Relaxed structures: La(111) on TiN(110) (rock salt structure)

The metal film is strained to fit the substrate, and the learned potential PET-MAD placed it. DFT then relaxed the substrate's upper half and the film's two nearest planes, with the rest of the film rigid.

The strained film alone (32 La atoms), relaxed in r2SCAN+rVV10:
32
Lattice="-8.9629 -4.2251 0 5.9753 -8.4503 0 0 0 29.5388" pbc="T T F"
La 1.714 -9.412 15.377
La -2.022 -8.337 15.374
La -5.75 -7.284 15.363
La 4.321 -6.761 15.407
La 0.621 -5.704 15.372
La -3.141 -4.648 15.382
La -6.856 -3.592 15.374
La -0.531 -1.992 15.407
La -2.44 -10.564 18.17
La 3.926 -8.97 18.173
La 0.189 -7.923 18.169
La -3.528 -6.855 18.193
La -7.274 -5.818 18.184
La 2.812 -5.263 18.189
La -0.936 -4.219 18.174
La -4.674 -3.16 18.186
La -0.249 -10.105 21.222
La -3.984 -9.049 21.222
La 2.365 -7.464 21.222
La -1.369 -6.408 21.222
La -5.104 -5.352 21.222
La -8.839 -4.296 21.222
La 1.245 -3.767 21.222
La -2.49 -2.711 21.222
La -2.365 -10.633 24.242
La 3.983 -9.049 24.242
La 0.249 -7.993 24.242
La -3.486 -6.936 24.242
La -7.22 -5.88 24.242
La 2.863 -5.352 24.242
La -0.871 -4.296 24.242
La -4.606 -3.239 24.242

The substrate's slab alone (48 N and 48 Ti atoms), relaxed in r2SCAN+rVV10:
96
Lattice="-8.9629 -4.2251 0 5.9753 -8.4503 0 0 0 29.5388" pbc="T T F"
N -4.482 -8.45 5.5
N -1.494 -8.45 5.5
N 1.494 -8.45 5.5
N 4.481 -8.45 5.5
N -7.469 -4.224 5.5
N -4.482 -4.224 5.5
N -1.494 -4.224 5.5
N 1.494 -4.224 5.5
Ti -1.494 -10.564 5.639
Ti -4.482 -6.338 5.639
Ti -1.494 -6.338 5.639
Ti 1.494 -6.338 5.639
Ti 4.481 -6.338 5.639
Ti -4.482 -2.113 5.639
Ti -1.494 -2.113 5.639
Ti 1.494 -2.113 5.639
N -2.988 -10.563 6.949
N 0 -10.563 6.949
Ti -2.989 -8.45 6.86
Ti -0.001 -8.45 6.86
Ti 2.987 -8.45 6.86
N -5.975 -6.338 6.949
N -2.988 -6.338 6.949
N 0 -6.338 6.949
N 2.987 -6.338 6.949
Ti -5.976 -4.225 6.86
Ti -2.988 -4.225 6.86
Ti -0.001 -4.225 6.86
Ti 2.987 -4.225 6.86
N -2.988 -2.113 6.949
N 0 -2.113 6.949
Ti -0.001 0 6.86
Ti -1.494 -10.563 8.447
N -4.482 -8.45 8.447
N -1.494 -8.45 8.447
N 1.494 -8.45 8.447
N 4.481 -8.45 8.447
Ti -4.481 -6.338 8.447
Ti -1.494 -6.338 8.447
Ti 1.494 -6.338 8.447
Ti 4.481 -6.338 8.447
N -7.469 -4.225 8.447
N -4.481 -4.225 8.447
N -1.494 -4.225 8.447
N 1.494 -4.225 8.447
Ti -4.481 -2.112 8.447
Ti -1.494 -2.112 8.447
Ti 1.494 -2.113 8.447
N -2.988 -10.563 9.944
N 0 -10.563 9.944
N -5.975 -6.338 9.944
N -2.988 -6.338 9.944
N 0 -6.338 9.944
N 2.988 -6.338 9.944
N -2.988 -2.113 9.944
N 0 -2.113 9.944
Ti -2.987 -8.45 9.971
Ti 0 -8.45 9.971
Ti 2.988 -8.45 9.971
Ti -5.975 -4.225 9.971
Ti -2.987 -4.225 9.971
Ti 0 -4.225 9.971
Ti 2.988 -4.225 9.971
Ti 0 0 9.971
Ti -1.494 -10.563 11.541
N -4.482 -8.451 11.459
N -1.494 -8.451 11.459
N 1.494 -8.451 11.459
N 4.481 -8.451 11.459
Ti -4.482 -6.338 11.541
Ti -1.494 -6.338 11.541
Ti 1.494 -6.338 11.541
Ti 4.481 -6.338 11.541
N -7.469 -4.226 11.459
N -4.482 -4.226 11.459
N -1.494 -4.226 11.459
N 1.494 -4.226 11.459
Ti -4.482 -2.113 11.541
Ti -1.494 -2.113 11.541
Ti 1.494 -2.113 11.541
Ti -2.988 -8.451 12.768
Ti 0 -8.451 12.768
Ti 2.987 -8.451 12.768
Ti -5.976 -4.226 12.768
Ti -2.988 -4.226 12.768
Ti 0 -4.226 12.768
Ti 2.987 -4.226 12.768
Ti 0 -0.001 12.768
N -2.988 -10.563 12.9
N 0 -10.563 12.9
N -5.975 -6.338 12.9
N -2.988 -6.338 12.9
N 0 -6.338 12.9
N 2.988 -6.338 12.9
N -2.988 -2.113 12.9
N 0 -2.113 12.9

The strained film alone (32 La atoms), relaxed in r2SCAN+rVV10:
32
Lattice="-8.9629 -4.2251 0 5.9753 -8.4503 0 0 0 29.5388" pbc="T T F"
La 0.652 -10.45 15.234
La -3.082 -9.394 15.234
La 3.266 -7.81 15.234
La -0.468 -6.753 15.234
La -4.203 -5.697 15.234
La -7.937 -4.641 15.234
La 2.146 -4.112 15.234
La -1.588 -3.056 15.234
La -1.553 -10.884 18.093
La 1.062 -8.243 18.093
La -2.673 -7.187 18.093
La -6.407 -6.131 18.093
La 3.676 -5.603 18.093
La -0.059 -4.546 18.093
La -3.793 -3.49 18.093
La -1.179 -0.849 18.093
La -3.693 -11.368 21.152
La 2.656 -9.784 21.152
La -1.078 -8.728 21.152
La -4.813 -7.671 21.152
La 1.536 -6.087 21.152
La -2.199 -5.031 21.152
La -5.933 -3.974 21.152
La 0.416 -2.39 21.152
La 0.54 -10.312 24.172
La -3.194 -9.256 24.172
La 3.154 -7.671 24.172
La -0.58 -6.615 24.172
La -4.315 -5.559 24.172
La -8.049 -4.502 24.172
La 2.034 -3.974 24.172
La -1.701 -2.918 24.172
